Relaxed surfaces of ScAgGe (P-62m)

Miller indices refer to the conventional cell with roughly a = 6.9 Å, c = 4.0 Å. A slab's termination, or an adsorbate's site, needn't be the most stable one. Unless it was free, the lattice is the bulk crystal's, which may come from another functional.

A (20-21) slab with Ag5Ge2 beyond the crystal's formula (18 Ag, 15 Ge and 13 Sc atoms), relaxed in r2SCAN:
46
Lattice="6.8862 0 0 3.4431 10.0216 0 0 0 26.882" pbc="T T F"
Ag 5.094 8.333 7.709
Ge 3.38 2.959 8.172
Ge 6.799 0.055 8.439
Ag 4.794 5.249 8.543
Sc 4.038 0.094 8.693
Ag 5.886 2.536 8.656
Ag 9.463 7.621 8.748
Ge 6.952 7.165 8.939
Sc 8.416 4.753 9.137
Ag 1.704 1.607 9.714
Sc 4.898 8.578 10.59
Ge 3.439 6.086 10.729
Ag 6.072 0.654 11.013
Ge 6.93 3.223 11.04
Sc 4.041 3.257 11.012
Ag 6.049 5.805 11.05
Ge 3.455 0.47 11.422
Sc 8.314 7.973 11.425
Ag 1.757 4.837 12.278
Sc 1.463 1.759 13.051
Ge 3.474 9.287 13.051
Sc 4.044 6.473 13.441
Ge 6.922 6.473 13.441
Ag 6.041 8.99 13.401
Ag 6.041 3.955 13.481
Sc 4.906 1.165 13.831
Ge 3.474 3.659 13.831
Ag 8.643 8.109 14.604
Ge 6.898 2.454 15.46
Sc 8.314 4.973 15.457
Ag 6.049 7.14 15.832
Ge 6.93 9.722 15.842
Ag 2.629 2.27 15.869
Sc 4.041 9.689 15.87
Ge 3.439 6.859 16.153
Sc 4.898 4.368 16.292
Ag 5.147 1.317 17.167
Sc 8.416 8.193 17.745
Ge 6.952 5.781 17.943
Ag 2.577 5.325 18.134
Ag 2.442 0.388 18.226
Sc 7.482 2.83 18.189
Ag 4.794 7.697 18.339
Ge 3.356 2.869 18.443
Ge 10.266 9.987 18.71
Ag 5.094 4.613 19.173

A (20-21) slab with Ag6Ge2 beyond the crystal's formula (34 Ag, 30 Ge and 28 Sc atoms), relaxed in r2SCAN:
92
Lattice="6.8862 0 0 0 20.0433 0 0 0 26.882" pbc="T T F"
Ag 1.634 18.322 7.7
Ag 5.112 8.438 7.797
Ge 3.426 3.022 8.18
Ge 6.824 12.964 8.187
Ge 6.769 0.004 8.427
Ge 3.326 10.099 8.444
Sc 4.852 5.311 8.511
Ag 1.325 15.294 8.536
Ag 5.899 2.482 8.589
Sc 4.03 0.025 8.679
Sc 0.612 10.185 8.713
Ag 2.457 12.608 8.672
Ag 6.008 17.599 8.74
Ag 2.603 7.625 8.754
Ge 0.102 7.138 8.881
Ge 3.497 17.166 8.935
Sc 1.569 4.741 9.143
Sc 4.982 14.76 9.151
Ag 1.709 1.596 9.616
Ag 5.139 11.611 9.731
Sc 4.893 8.612 10.647
Sc 1.437 18.586 10.572
Ge 3.456 6.087 10.716
Ge 6.872 16.105 10.744
Ge 0.025 3.26 10.93
Ag 6.058 0.678 10.995
Sc 4.028 3.217 11.026
Ag 2.623 10.689 11.041
Sc 0.597 13.275 11.021
Ag 6.064 5.845 11.055
Ge 3.487 13.246 11.058
Ag 2.595 15.818 11.055
Ge 3.438 0.47 11.392
Sc 4.863 17.981 11.42
Sc 1.433 7.989 11.455
Ge 0.011 10.481 11.457
Ag 1.76 4.833 12.256
Ag 5.199 14.853 12.294
Sc 1.438 1.761 12.993
Ge 0.02 19.321 13.025
Ge 3.472 9.285 13.069
Sc 4.892 11.799 13.055
Ag 6.043 3.943 13.426
Ge 0.036 6.473 13.441
Sc 4.048 6.473 13.441
Sc 0.604 16.495 13.441
Ge 3.468 16.495 13.441
Ag 2.585 19.017 13.384
Ag 6.043 9.003 13.456
Ag 2.585 13.972 13.498
Sc 4.892 1.147 13.827
Ge 3.472 3.661 13.813
Sc 1.438 11.184 13.889
Ge 0.02 13.668 13.857
Ag 1.76 8.113 14.626
Ag 5.199 18.136 14.587
Ge 0.011 2.465 15.425
Sc 1.433 4.957 15.427
Ge 3.438 12.476 15.49
Sc 4.863 15.008 15.462
Ag 2.623 2.256 15.841
Ag 6.064 7.101 15.827
Ag 2.595 17.171 15.827
Ge 3.487 19.743 15.824
Sc 4.028 9.729 15.856
Ag 6.058 12.268 15.887
Sc 0.597 19.714 15.861
Ge 0.025 9.686 15.952
Ge 6.872 16.884 16.138
Sc 4.893 4.333 16.235
Ge 3.456 6.859 16.166
Sc 1.437 14.403 16.31
Ag 5.139 1.335 17.151
Ag 1.709 11.35 17.266
Sc 1.569 8.205 17.739
Sc 4.982 18.229 17.731
Ge 3.497 15.823 17.947
Ge 0.102 5.808 18.001
Ag 2.603 5.321 18.128
Ag 6.008 15.39 18.142
Ag 2.457 0.338 18.21
Sc 0.612 2.761 18.169
Sc 4.03 12.92 18.203
Ag 5.899 10.464 18.293
Ag 1.325 17.695 18.346
Ge 3.326 2.847 18.438
Sc 4.852 7.635 18.371
Ge 6.769 12.942 18.455
Ge 3.426 9.924 18.702
Ge 6.824 20.025 18.695
Ag 5.112 4.508 19.085
Ag 1.634 14.667 19.182

A (20-21) slab with Ag beyond the crystal's formula (16 Ag, 15 Ge and 15 Sc atoms), relaxed in r2SCAN:
46
Lattice="6.8862 0 0 3.4431 10.0216 0 0 0 26.882" pbc="T T F"
Ag 5.095 8.39 7.789
Ge 3.421 2.974 8.182
Ge 6.743 0 8.462
Sc 4.836 5.277 8.507
Ag 5.909 2.498 8.614
Sc 4.039 0.061 8.712
Ag 2.595 7.549 8.73
Ge 6.976 7.096 8.868
Sc 8.451 4.708 9.148
Ag 1.702 1.57 9.633
Sc 4.881 8.584 10.635
Ge 3.45 6.057 10.72
Ag 6.055 0.689 11.034
Sc 4.024 3.211 11.047
Ge 6.91 3.25 10.953
Ag 6.059 5.831 11.058
Ge 3.438 0.448 11.424
Sc 8.32 7.976 11.441
Ag 1.75 4.826 12.271
Sc 1.43 1.774 13.003
Ge 3.461 9.29 13.048
Ag 6.032 3.942 13.445
Sc 4.039 6.473 13.441
Ge 6.914 6.473 13.441
Ag 6.032 9.004 13.436
Ge 3.461 3.656 13.834
Sc 4.873 1.15 13.879
Ag 8.636 8.12 14.611
Sc 8.32 4.97 15.441
Ge 6.881 2.476 15.458
Ag 2.612 2.235 15.848
Ag 6.059 7.115 15.824
Sc 4.024 9.734 15.835
Ge 6.91 9.696 15.929
Sc 4.881 4.362 16.247
Ge 3.45 6.888 16.161
Ag 5.145 1.354 17.249
Sc 8.451 8.238 17.734
Ge 6.976 5.849 18.014
Sc 7.482 2.863 18.17
Ag 2.595 5.397 18.152
Ag 2.466 0.426 18.268
Ge 3.3 2.924 18.42
Sc 4.836 7.669 18.375
Ge 10.308 9.972 18.7
Ag 5.095 4.556 19.093

A (20-21) slab with Ge5Sc3 beyond the crystal's formula (12 Ag, 17 Ge and 15 Sc atoms), relaxed in r2SCAN:
44
Lattice="6.8862 0 0 3.4431 10.0216 0 0 0 25.2878" pbc="T T F"
Ge 6.875 9.718 7.363
Sc 4.766 2.052 7.667
Ge 2.64 4.107 7.766
Ag 9.362 9.228 7.819
Ge 3.305 6.538 7.879
Sc 7.447 6.82 7.952
Ge 6.928 3.968 8.083
Sc 1.564 1.502 8.314
Ag 5.15 8.384 8.851
Sc 4.911 5.325 9.828
Ge 3.46 2.84 9.95
Ge 0.011 0.009 10.127
Ag 6.09 2.582 10.22
Sc 7.459 10.004 10.235
Ag 2.572 7.483 10.278
Sc 8.356 4.746 10.615
Ge 6.85 7.239 10.647
Ag 1.742 1.588 11.462
Sc 4.846 8.557 12.204
Ge 3.457 6.051 12.265
Ag 6.028 0.712 12.637
Sc 4.05 3.236 12.644
Ge 6.913 3.236 12.644
Ag 6.028 5.761 12.651
Ge 3.457 0.421 13.022
Sc 8.289 7.938 13.083
Ag 1.742 4.885 13.825
Ge 3.407 9.255 14.641
Sc 1.469 1.727 14.673
Ag 6.015 9.011 15.01
Ag 6.09 3.891 15.068
Sc 4.016 6.491 15.053
Ge 6.897 6.464 15.161
Ge 3.46 3.633 15.338
Sc 4.911 1.148 15.46
Ag 8.593 8.11 16.437
Sc 8.45 4.971 16.974
Ge 6.928 2.505 17.205
Sc 4.004 9.674 17.336
Ge 6.749 9.957 17.409
Ge 2.64 2.366 17.522
Ag 5.919 7.267 17.469
Sc 4.766 4.421 17.621
Ge 3.432 6.777 17.925

A (20-21) slab with Ge3Sc beyond the crystal's formula (14 Ag, 17 Ge and 15 Sc atoms), relaxed in r2SCAN:
46
Lattice="6.8862 0 0 3.4431 10.0216 0 0 0 26.882" pbc="T T F"
Ge 5.097 8.2 7.455
Ge 3.422 2.997 8.187
Sc 4.801 5.373 8.431
Ge 3.443 9.963 8.51
Sc 3.929 0.008 8.595
Ag 5.892 2.425 8.614
Ag 2.632 7.521 8.669
Ge 6.925 7.197 8.975
Sc 8.441 4.722 9.157
Ag 1.723 1.631 9.691
Sc 4.89 8.565 10.636
Ge 3.437 6.062 10.724
Ag 6.057 0.667 11.013
Sc 4.038 3.229 11.039
Ge 6.899 3.243 10.966
Ag 6.042 5.796 11.056
Ge 3.446 0.457 11.402
Sc 8.327 7.986 11.439
Ag 1.75 4.828 12.278
Sc 1.442 1.773 13.02
Ge 3.467 9.296 13.045
Sc 4.039 6.473 13.441
Ge 6.901 6.473 13.441
Ag 6.041 9.013 13.427
Ag 6.041 3.933 13.455
Ge 3.467 3.65 13.837
Sc 4.885 1.151 13.862
Ag 8.637 8.118 14.604
Sc 8.327 4.96 15.443
Ge 6.889 2.467 15.48
Ag 6.042 7.15 15.826
Sc 4.038 9.717 15.843
Ag 2.614 2.257 15.869
Ge 6.899 9.703 15.916
Sc 4.89 4.381 16.246
Ge 3.437 6.884 16.158
Ag 5.167 1.293 17.191
Sc 8.441 8.224 17.725
Ge 6.925 5.749 17.907
Ag 2.632 5.425 18.212
Ag 2.449 0.499 18.268
Sc 7.373 2.916 18.287
Ge 3.443 2.983 18.372
Sc 4.801 7.572 18.451
Ge 3.422 9.949 18.695
Ge 5.097 4.746 19.427

A (20-21) slab with Ge9Sc5 beyond the crystal's formula (10 Ag, 19 Ge and 15 Sc atoms), relaxed in r2SCAN:
44
Lattice="6.8862 0 0 3.4431 10.0216 0 0 0 25.2878" pbc="T T F"
Ge 6.942 9.749 7.437
Sc 4.754 2.193 7.597
Ge 3.348 6.634 7.726
Ge 9.417 9.575 7.737
Ge 2.647 4.061 7.814
Sc 7.565 6.951 7.929
Ge 6.942 4.026 8.104
Sc 1.407 1.46 8.291
Ag 5.19 8.376 8.951
Sc 4.865 5.346 9.765
Ge 3.433 2.806 9.945
Ag 6.065 2.576 10.204
Ag 2.589 7.433 10.201
Ge 10.301 9.977 10.236
Sc 7.464 10.006 10.269
Sc 8.333 4.723 10.608
Ge 6.879 7.227 10.653
Ag 1.719 1.59 11.465
Ge 3.442 6.04 12.238
Sc 4.865 8.531 12.242
Sc 4.035 3.236 12.644
Ge 6.895 3.236 12.644
Ag 6.002 5.743 12.613
Ag 6.002 0.73 12.674
Ge 3.442 0.433 13.05
Sc 8.308 7.963 13.046
Ag 1.719 4.883 13.822
Ge 3.436 9.267 14.635
Sc 1.446 1.75 14.679
Sc 4.021 6.488 15.019
Ag 6.065 3.897 15.084
Ge 6.858 6.518 15.052
Ag 6.033 9.061 15.087
Ge 3.433 3.667 15.343
Sc 4.865 1.127 15.522
Ag 8.633 8.118 16.336
Sc 8.293 5.013 16.997
Ge 6.942 2.447 17.184
Sc 4.122 9.544 17.359
Ge 2.647 2.412 17.474
Ge 5.974 6.919 17.55
Ge 6.791 9.861 17.562
Sc 4.754 4.28 17.69
Ge 3.499 6.746 17.85

A (20-21) slab (30 Ag, 30 Ge and 30 Sc atoms), relaxed in r2SCAN:
90
Lattice="6.8862 0 0 0 20.0433 0 0 0 26.882" pbc="T T F"
Ag 1.656 18.429 7.802
Ge 3.403 3.019 8.203
Ge 6.878 13.01 8.178
Ge 6.744 0.025 8.462
Sc 4.838 5.313 8.526
Ge 3.398 9.931 8.544
Sc 1.439 15.265 8.533
Ag 5.892 2.525 8.625
Ag 2.453 12.406 8.597
Sc 4.039 0.085 8.72
Sc 0.616 10.021 8.704
Ag 6.038 17.599 8.749
Ag 2.536 7.574 8.775
Ge 6.848 7.192 8.895
Ge 3.538 17.131 8.876
Sc 5.026 14.732 9.137
Sc 1.524 4.772 9.16
Ag 1.698 1.596 9.641
Ag 5.173 11.592 9.616
Sc 4.888 8.577 10.498
Sc 1.438 18.617 10.644
Ge 3.443 6.072 10.722
Ge 0.012 16.088 10.716
Ge 3.465 13.277 10.913
Ag 6.053 0.694 11.037
Ge 0.017 3.259 10.968
Ag 2.591 10.718 11.043
Sc 0.584 13.217 11.037
Sc 4.016 3.232 11.058
Ag 6.055 5.831 11.074
Ag 2.621 15.859 11.066
Ge 3.435 0.458 11.432
Ge 6.869 10.478 11.423
Sc 1.424 7.979 11.45
Sc 4.878 18.001 11.452
Ag 1.755 4.822 12.28
Ag 5.197 14.843 12.258
Sc 1.423 1.785 13.011
Ge 3.465 9.291 13.03
Sc 4.861 11.79 12.987
Ge 0.017 19.316 13.055
Ge 0.031 6.473 13.441
Sc 4.043 6.473 13.441
Ag 6.02 8.995 13.409
Ag 2.593 13.955 13.43
Sc 0.601 16.495 13.441
Ge 3.481 16.495 13.441
Ag 6.02 3.951 13.473
Ag 2.593 19.034 13.452
Ge 0.017 13.673 13.827
Sc 4.861 1.156 13.895
Ge 3.465 3.655 13.851
Sc 1.423 11.161 13.871
Ag 1.755 8.124 14.602
Ag 5.197 18.146 14.623
Sc 1.424 4.966 15.432
Sc 4.878 14.988 15.43
Ge 6.869 2.468 15.459
Ge 3.435 12.487 15.45
Ag 2.591 2.228 15.839
Ag 6.055 7.115 15.808
Sc 4.016 9.713 15.824
Ag 6.053 12.252 15.845
Ag 2.621 17.13 15.816
Sc 0.584 19.772 15.845
Ge 0.017 9.686 15.914
Ge 3.465 19.712 15.968
Ge 3.443 6.874 16.16
Sc 1.438 14.372 16.238
Ge 0.012 16.901 16.166
Sc 4.888 4.369 16.384
Ag 1.698 11.35 17.241
Ag 5.173 1.354 17.266
Sc 1.524 8.174 17.722
Sc 5.026 18.257 17.745
Ge 6.848 5.753 17.986
Ge 3.538 15.858 18.006
Ag 2.536 5.371 18.107
Ag 6.038 15.39 18.133
Sc 0.616 2.924 18.178
Sc 4.039 12.861 18.162
Ag 2.453 0.539 18.285
Ge 3.398 3.014 18.338
Ag 5.892 10.421 18.257
Sc 1.439 17.724 18.349
Sc 4.838 7.632 18.356
Ge 6.744 12.921 18.42
Ge 3.403 9.927 18.679
Ge 6.878 19.979 18.704
Ag 1.656 14.56 19.08

A (20-21) slab with GeSc beyond the crystal's formula (14 Ag, 15 Ge and 15 Sc atoms), relaxed in r2SCAN:
44
Lattice="6.8862 0 0 3.4431 10.0216 0 0 0 25.2878" pbc="T T F"
Ge 6.861 9.815 7.403
Sc 4.879 2.044 7.748
Ge 3.393 6.719 7.759
Ag 9.323 9.197 7.818
Sc 7.496 6.805 7.918
Ag 2.541 4.353 7.981
Ge 6.854 3.969 8.105
Sc 1.547 1.537 8.348
Ag 5.166 8.382 8.827
Sc 4.889 5.352 9.712
Ge 3.452 2.84 9.92
Ge 0.019 0.029 10.133
Ag 6.063 2.602 10.283
Ag 2.588 7.492 10.256
Sc 7.459 10.002 10.256
Ge 6.865 7.251 10.635
Sc 8.314 4.75 10.655
Ag 1.758 1.583 11.473
Ge 3.466 6.056 12.238
Sc 4.856 8.563 12.202
Sc 4.045 3.236 12.644
Ge 6.93 3.236 12.644
Ag 6.025 5.764 12.629
Ag 6.025 0.709 12.659
Ge 3.466 0.416 13.049
Sc 8.299 7.932 13.086
Ag 1.758 4.89 13.814
Sc 1.428 1.723 14.632
Ge 3.422 9.244 14.653
Ag 6.063 3.871 15.005
Sc 4.016 6.492 15.032
Ag 6.031 9.002 15.032
Ge 6.906 6.444 15.155
Ge 3.452 3.633 15.368
Sc 4.889 1.121 15.576
Ag 8.61 8.113 16.461
Sc 8.433 4.936 16.94
Ge 6.854 2.504 17.183
Ag 2.541 2.12 17.307
Sc 4.053 9.69 17.37
Sc 4.879 4.428 17.54
Ag 5.879 7.298 17.47
Ge 6.836 9.776 17.528
Ge 3.418 6.68 17.885

A (20-21) slab with Ag3Ge2 beyond the crystal's formula (16 Ag, 15 Ge and 13 Sc atoms), relaxed in r2SCAN:
44
Lattice="6.8862 0 0 3.4431 10.0216 0 0 0 25.2878" pbc="T T F"
Ge 6.81 9.806 7.375
Ag 4.884 1.987 7.788
Ge 3.414 6.786 7.751
Sc 7.464 6.837 7.909
Ag 9.295 9.247 7.854
Ag 2.535 4.395 7.952
Ge 6.831 4.018 8.101
Sc 1.471 1.577 8.332
Ag 5.157 8.41 8.878
Sc 4.903 5.334 9.712
Ge 3.44 2.85 9.913
Sc 4.042 0.036 10.213
Ge 3.492 10.02 10.231
Ag 6.071 2.603 10.263
Ag 2.613 7.492 10.262
Sc 8.328 4.754 10.624
Ge 6.892 7.262 10.623
Ag 1.761 1.598 11.48
Ge 3.475 6.05 12.246
Sc 4.896 8.535 12.238
Sc 4.045 3.236 12.644
Ge 6.931 3.236 12.644
Ag 6.04 5.746 12.593
Ag 6.04 0.727 12.695
Ge 3.475 0.423 13.042
Sc 8.339 7.96 13.05
Ag 1.761 4.875 13.808
Sc 1.442 1.719 14.664
Ge 3.449 9.233 14.665
Ag 6.071 3.869 15.025
Ag 6.056 9.002 15.026
Sc 4.042 6.436 15.074
Ge 6.935 6.475 15.057
Ge 3.44 3.623 15.375
Sc 4.903 1.139 15.576
Ag 8.6 8.085 16.41
Sc 8.358 4.896 16.955
Ge 6.831 2.455 17.186
Ag 2.535 2.078 17.336
Ag 5.852 7.247 17.434
Sc 4.02 9.657 17.379
Ag 4.884 4.486 17.499
Ge 6.857 9.709 17.537
Ge 3.367 6.689 17.913

A (20-21) slab with Ag3 beyond the crystal's formula (15 Ag, 12 Ge and 12 Sc atoms), relaxed in r2SCAN:
39
Lattice="6.8862 0 0 3.4431 10.0216 0 0 0 26.8438" pbc="T T F"
Ag 3.165 2.502 7.875
Ag 4.904 4.738 8.76
Ge 6.862 9.71 9.332
Ge 3.36 6.717 9.71
Ag 9.329 9.141 9.702
Sc 4.974 1.919 9.856
Ag 2.472 4.304 9.874
Sc 7.455 6.805 9.886
Ge 6.881 3.93 10.177
Sc 1.631 1.531 10.268
Ag 5.137 8.376 10.831
Sc 4.836 5.376 11.757
Ge 3.43 2.848 11.933
Ge 6.856 0.081 11.964
Ag 2.579 7.499 12.232
Sc 7.408 9.955 12.191
Ag 6.049 2.676 12.401
Ge 6.842 7.22 12.598
Sc 8.279 4.736 12.658
Ag 1.695 1.618 13.422
Ge 3.399 6.038 14.246
Sc 4.836 8.522 14.186
Ag 6.049 0.56 14.443
Ag 6.022 5.759 14.612
Sc 3.965 3.303 14.653
Ge 3.43 0.389 14.911
Ge 6.856 3.155 14.879
Sc 8.279 7.882 15.087
Ag 1.694 4.882 16.013
Sc 1.631 1.705 16.575
Ge 3.438 9.328 16.667
Sc 4.974 1.317 16.988
Sc 4.012 6.453 16.958
Ag 5.915 8.954 16.97
Ag 5.886 4.117 17.142
Ge 6.803 6.541 17.134
Ge 3.419 3.548 17.512
Ag 8.347 8.52 18.084
Ag 3.165 0.735 18.969

A (20-21) slab with Ge3Sc5 beyond the crystal's formula (12 Ag, 15 Ge and 17 Sc atoms), relaxed in r2SCAN:
44
Lattice="6.8862 0 0 3.4431 10.0216 0 0 0 25.2878" pbc="T T F"
Sc 9.591 9.162 7.487
Ge 6.96 9.71 7.457
Ge 3.398 6.635 7.75
Sc 4.979 2.004 7.78
Ag 2.551 4.309 8.012
Sc 7.466 6.744 7.984
Ge 6.857 4.002 8.14
Sc 1.51 1.553 8.303
Ag 5.169 8.328 8.92
Sc 4.886 5.315 9.756
Ge 3.427 2.783 9.923
Ge 6.785 0.052 9.996
Ag 9.451 7.514 10.207
Ag 6.038 2.634 10.314
Sc 7.434 9.96 10.28
Sc 8.304 4.727 10.677
Ge 6.863 7.225 10.672
Ag 1.697 1.516 11.439
Ge 3.43 6.07 12.221
Sc 4.826 8.566 12.197
Ag 5.994 0.689 12.605
Sc 3.993 3.236 12.644
Ge 6.921 3.236 12.644
Ag 5.994 5.784 12.683
Ge 3.43 0.403 13.067
Sc 8.27 7.929 13.09
Ag 8.583 4.957 13.849
Sc 1.418 1.746 14.611
Ge 3.42 9.27 14.616
Ag 6.038 3.839 14.974
Sc 3.991 6.535 15.008
Ag 6.008 8.981 15.081
Ge 6.785 6.421 15.292
Ge 3.427 3.69 15.365
Sc 4.886 1.158 15.532
Ag 8.612 8.166 16.368
Sc 8.396 4.92 16.985
Ge 6.857 2.471 17.148
Ag 2.551 2.164 17.276
Sc 4.023 9.751 17.304
Sc 4.979 4.469 17.508
Ge 6.841 9.859 17.538
Ge 3.517 6.785 17.831
Sc 6.148 7.333 17.8

A (20-21) slab with Ag3Ge4 beyond the crystal's formula (16 Ag, 17 Ge and 13 Sc atoms), relaxed in r2SCAN:
46
Lattice="6.8862 0 0 3.4431 10.0216 0 0 0 26.882" pbc="T T F"
Ag 5.168 8.34 7.736
Ge 3.295 2.838 8.121
Ge 4.341 5.127 8.343
Ge 6.821 0.035 8.488
Sc 4.065 0.029 8.722
Ag 5.843 2.543 8.665
Ag 2.657 7.561 8.668
Ge 7.05 7.241 9.015
Sc 8.377 4.751 9.163
Ag 1.716 1.596 9.767
Sc 4.945 8.613 10.623
Ge 3.499 6.069 10.698
Ag 6.077 0.68 11.034
Ge 6.932 3.228 11.041
Sc 4.042 3.253 11.036
Ag 6.061 5.78 10.962
Ge 3.479 0.479 11.448
Sc 8.351 7.973 11.424
Ag 1.791 4.854 12.26
Sc 1.476 1.765 13.038
Ge 3.495 9.273 13.043
Sc 4.096 6.473 13.441
Ge 6.92 6.473 13.441
Ag 6.06 8.988 13.426
Ag 6.06 3.957 13.456
Sc 4.919 1.159 13.844
Ge 3.495 3.672 13.839
Ag 8.677 8.091 14.622
Ge 6.922 2.445 15.434
Sc 8.351 4.973 15.458
Ag 2.634 2.244 15.848
Sc 4.042 9.692 15.846
Ge 6.932 9.718 15.841
Ag 6.061 7.166 15.92
Ge 3.499 6.877 16.184
Sc 4.945 4.332 16.259
Ag 5.159 1.328 17.115
Sc 8.377 8.195 17.719
Ge 7.05 5.705 17.867
Ag 2.4 0.381 18.217
Sc 7.508 2.895 18.16
Ag 2.657 5.385 18.214
Ge 3.378 2.889 18.394
Ge 4.341 7.819 18.539
Ge 6.738 0.086 18.761
Ag 5.168 4.606 19.146

A (20-21) slab with Ag3Sc2 beyond the crystal's formula (16 Ag, 13 Ge and 15 Sc atoms), relaxed in r2SCAN:
44
Lattice="6.8862 0 0 3.4431 10.0216 0 0 0 25.2878" pbc="T T F"
Ge 6.885 9.757 7.383
Ag 3.729 6.712 7.52
Sc 4.798 2.093 7.694
Ag 9.373 9.272 7.879
Ag 2.484 4.384 7.983
Sc 7.338 6.807 7.969
Ge 6.78 4.003 8.08
Sc 1.529 1.553 8.336
Ag 5.2 8.494 8.955
Sc 4.897 5.306 9.79
Ge 3.424 2.826 9.932
Ag 2.629 7.417 10.111
Ge 0.01 0.006 10.196
Ag 6.043 2.574 10.249
Sc 4.026 0.025 10.291
Ge 6.892 7.251 10.631
Sc 8.282 4.727 10.657
Ag 1.741 1.59 11.504
Ge 3.452 6.059 12.201
Sc 4.883 8.556 12.245
Sc 4.022 3.236 12.644
Ge 6.87 3.236 12.644
Ag 6.017 5.778 12.616
Ag 6.017 0.695 12.672
Sc 8.326 7.939 13.043
Ge 3.452 0.414 13.086
Ag 1.741 4.883 13.784
Sc 1.396 1.746 14.63
Ge 3.449 9.243 14.657
Ag 6.043 3.899 15.039
Sc 4.026 6.448 14.997
Ge 6.897 6.467 15.092
Ag 6.072 9.077 15.176
Ge 3.424 3.647 15.356
Sc 4.897 1.167 15.498
Ag 8.644 8 16.333
Sc 8.415 4.92 16.952
Ge 6.78 2.47 17.208
Ag 2.484 2.089 17.305
Sc 3.895 9.688 17.319
Ag 5.929 7.222 17.409
Sc 4.798 4.38 17.594
Ag 7.172 9.782 17.768
Ge 3.442 6.738 17.904
